Relaxed structures from a DFT study of CH2OH adsorbed on Al-terminated γ-TiAl(110)

They can include metastable forms and reference structures, such as a clean host or a free molecule. Learned potentials proposed many of the starting structures, and made any amorphous part.

A slab (Al48CH3OTi36), relaxed in rev-vdW-DF2 with the first 48 atoms held:
89
Lattice="12.1905 0 0 -4.0635 11.2331 0 0 0 25" pbc="T T F"
Al 0 1.404 6
Al 4.064 1.404 6
Al 8.127 1.404 6
Al 0 4.212 6
Al 4.064 4.212 6
Al 8.127 4.212 6
Al 0 7.021 6
Al 4.064 7.021 6
Al 8.127 7.021 6
Al 0 9.829 6
Al 4.064 9.829 6
Al 8.127 9.829 6
Ti 2.032 0 7.404
Ti 6.095 0 7.404
Ti 10.159 0 7.404
Ti 2.032 2.808 7.404
Ti 6.095 2.808 7.404
Ti 10.159 2.808 7.404
Ti -2.032 5.617 7.404
Ti 2.032 5.617 7.404
Ti 6.095 5.617 7.404
Ti -2.032 8.425 7.404
Ti 2.032 8.425 7.404
Ti 6.095 8.425 7.404
Al 0 1.404 8.808
Al 4.064 1.404 8.808
Al 8.127 1.404 8.808
Al 0 4.212 8.808
Al 4.064 4.212 8.808
Al 8.127 4.212 8.808
Al 0 7.021 8.808
Al 4.064 7.021 8.808
Al 8.127 7.021 8.808
Al 0 9.829 8.808
Al 4.064 9.829 8.808
Al 8.127 9.829 8.808
Ti 2.032 0 10.212
Ti 6.095 0 10.212
Ti 10.159 0 10.212
Ti 2.032 2.808 10.212
Ti 6.095 2.808 10.212
Ti 10.159 2.808 10.212
Ti -2.032 5.617 10.212
Ti 2.032 5.617 10.212
Ti 6.095 5.617 10.212
Ti -2.032 8.425 10.212
Ti 2.032 8.425 10.212
Ti 6.095 8.425 10.212
Al 0 1.404 11.634
Al 4.065 1.403 11.635
Al 8.126 1.409 11.64
Al 0.001 4.21 11.634
Al 4.06 4.21 11.633
Al 8.128 4.219 11.632
Al 0 7.023 11.634
Al 4.06 7.018 11.633
Al 8.13 7.024 11.633
Al 0.001 9.831 11.635
Al 4.066 9.818 11.622
Al 8.128 9.83 11.634
Ti 6.1 2.822 13.041
Ti 10.151 2.818 13.041
Ti -2.02 5.624 13.042
Ti 2.023 5.61 13.043
Ti 6.09 5.622 13.034
Ti 6.091 8.419 13.048
Ti 2.041 11.224 13.022
Ti 6.099 11.229 13.006
Ti 2.034 0.002 13.064
Ti 2.035 2.801 13.057
Ti -2.029 8.431 13.053
Ti 2.034 8.421 13.055
Al -0.037 1.401 14.374
Al 4.103 1.404 14.372
Al -0.005 4.207 14.367
Al 4.066 4.211 14.364
Al 8.124 4.235 14.355
Al 0 7.02 14.369
Al 4.062 7.002 14.358
Al 8.131 7.023 14.363
Al 0.02 9.835 14.373
Al 4.028 9.768 14.434
Al 8.105 9.833 14.373
Al 8.103 1.468 14.547
H 5.439 10.311 16.279
O 4.458 10.38 16.258
C 8.165 0.62 16.407
H 7.189 0.6 16.911
H 8.908 1.042 17.101

A slab (Al48CH3OTi36), relaxed in rev-vdW-DF2 with the first 48 atoms held:
89
Lattice="12.1905 0 0 -4.0635 11.2331 0 0 0 25" pbc="T T F"
Al 0 1.404 6
Al 4.064 1.404 6
Al 8.127 1.404 6
Al 0 4.212 6
Al 4.064 4.212 6
Al 8.127 4.212 6
Al 0 7.021 6
Al 4.064 7.021 6
Al 8.127 7.021 6
Al 0 9.829 6
Al 4.064 9.829 6
Al 8.127 9.829 6
Ti 2.032 0 7.404
Ti 6.095 0 7.404
Ti 10.159 0 7.404
Ti 2.032 2.808 7.404
Ti 6.095 2.808 7.404
Ti 10.159 2.808 7.404
Ti -2.032 5.617 7.404
Ti 2.032 5.617 7.404
Ti 6.095 5.617 7.404
Ti -2.032 8.425 7.404
Ti 2.032 8.425 7.404
Ti 6.095 8.425 7.404
Al 0 1.404 8.808
Al 4.064 1.404 8.808
Al 8.127 1.404 8.808
Al 0 4.212 8.808
Al 4.064 4.212 8.808
Al 8.127 4.212 8.808
Al 0 7.021 8.808
Al 4.064 7.021 8.808
Al 8.127 7.021 8.808
Al 0 9.829 8.808
Al 4.064 9.829 8.808
Al 8.127 9.829 8.808
Ti 2.032 0 10.212
Ti 6.095 0 10.212
Ti 10.159 0 10.212
Ti 2.032 2.808 10.212
Ti 6.095 2.808 10.212
Ti 10.159 2.808 10.212
Ti -2.032 5.617 10.212
Ti 2.032 5.617 10.212
Ti 6.095 5.617 10.212
Ti -2.032 8.425 10.212
Ti 2.032 8.425 10.212
Ti 6.095 8.425 10.212
Al -0.001 1.403 11.636
Al 4.066 1.404 11.636
Al 8.127 1.412 11.635
Al 0.001 4.21 11.634
Al 4.061 4.209 11.634
Al 8.128 4.221 11.633
Al 0 7.023 11.633
Al 4.061 7.016 11.634
Al 8.129 7.027 11.635
Al 0.001 9.832 11.635
Al 4.063 9.816 11.619
Al 8.126 9.83 11.636
Ti 6.106 2.821 13.043
Ti 10.15 2.819 13.04
Ti -2.021 5.628 13.042
Ti 2.023 5.608 13.043
Ti 6.092 5.621 13.037
Ti 2.036 8.421 13.045
Ti 2.048 11.23 13.017
Ti 6.085 11.229 13.01
Ti 2.034 0.002 13.068
Ti 2.033 2.8 13.058
Ti -2.026 8.436 13.056
Ti 6.081 8.421 13.055
Al -0.043 1.401 14.371
Al 4.106 1.403 14.374
Al -0.007 4.208 14.366
Al 4.067 4.21 14.363
Al 8.128 4.234 14.358
Al 0.003 7.023 14.367
Al 4.058 7.003 14.359
Al 8.13 7.027 14.363
Al 0.034 9.837 14.371
Al 8.098 9.835 14.371
Al 4.048 9.784 14.451
Al 8.108 1.458 14.553
O 4.052 10.4 16.296
C 8.237 0.663 16.44
H 9.223 0.864 16.886
H 4.519 9.924 17.008
H 7.443 0.969 17.137
